Relaxed point defects in GaPt8 (I4/mmm)

Each is one defect in a periodic cell, named by the atoms that it adds and removes. Nearby atoms may have rearranged, and its site needn't be the most stable one. Unless it was free, the lattice is the bulk crystal's, which may come from another functional.

One Pt vacancy (Ga8Pt63), relaxed in r2SCAN:
71
Lattice="-8.3271 0 7.848 0 8.3271 7.848 -16.6542 16.6542 15.6961" pbc="T T T"
Pt -1.325 1.366 1.95
Pt -2.797 2.789 3.928
Ga -4.23 4.097 5.952
Ga -8.292 0.035 7.848
Pt -8.3 2.778 7.848
Pt -5.507 5.412 7.848
Pt -2.801 5.526 7.848
Pt -8.314 5.573 7.848
Pt -6.891 4.144 9.777
Pt -9.736 4.17 9.814
Pt -6.954 6.947 9.791
Pt -4.179 6.893 9.791
Pt -9.682 6.973 9.818
Pt -9.707 9.7 9.791
Pt -6.975 9.679 9.821
Pt -4.156 9.733 9.813
Pt -11.146 5.509 11.79
Pt -8.338 5.597 11.79
Pt -11.057 8.316 11.79
Ga -8.313 8.341 11.783
Pt -5.581 8.339 11.782
Pt -11.124 11.116 11.769
Pt -8.315 11.074 11.782
Pt -5.523 11.132 11.779
Pt -9.687 6.967 13.749
Pt -12.483 9.733 13.731
Pt -9.652 9.693 13.746
Ga -12.491 12.491 13.715
Pt -9.736 12.497 13.73
Pt -12.506 6.893 13.753
Pt -6.904 9.75 13.81
Pt -6.891 12.471 13.767
Ga -16.653 8.328 15.696
Pt -13.907 8.346 15.696
Pt -11.063 8.333 15.696
Pt -16.635 11.074 15.696
Pt -13.846 11.136 15.696
Pt -11.14 11.138 15.696
Pt -13.843 13.842 15.696
Pt -16.648 13.918 15.696
Pt -11.125 13.856 15.696
Pt -18.089 12.475 17.639
Pt -18.014 15.295 17.643
Pt -15.288 15.329 17.646
Pt -15.231 18.077 17.583
Pt -12.51 18.09 17.626
Pt -15.249 12.499 17.661
Ga -12.491 12.491 17.677
Pt -12.484 15.246 17.662
Pt -19.473 13.836 19.602
Pt -16.665 13.924 19.602
Pt -13.865 13.857 19.624
Pt -19.384 16.644 19.602
Ga -16.641 16.668 19.61
Pt -13.908 16.666 19.61
Pt -16.642 19.401 19.61
Pt -13.85 19.459 19.613
Pt -20.811 15.246 21.578
Pt -18.009 15.3 21.574
Pt -15.282 15.274 21.601
Pt -18.034 18.027 21.601
Pt -15.303 18.006 21.571
Pt -20.837 18.09 21.615
Pt -18.089 20.802 21.601
Pt -15.249 20.826 21.579
Pt -22.203 16.682 23.544
Pt -19.408 16.668 23.544
Pt -19.569 19.475 23.544
Ga -20.884 20.752 25.44
Pt -22.193 22.184 27.465
Pt -23.615 23.656 29.442
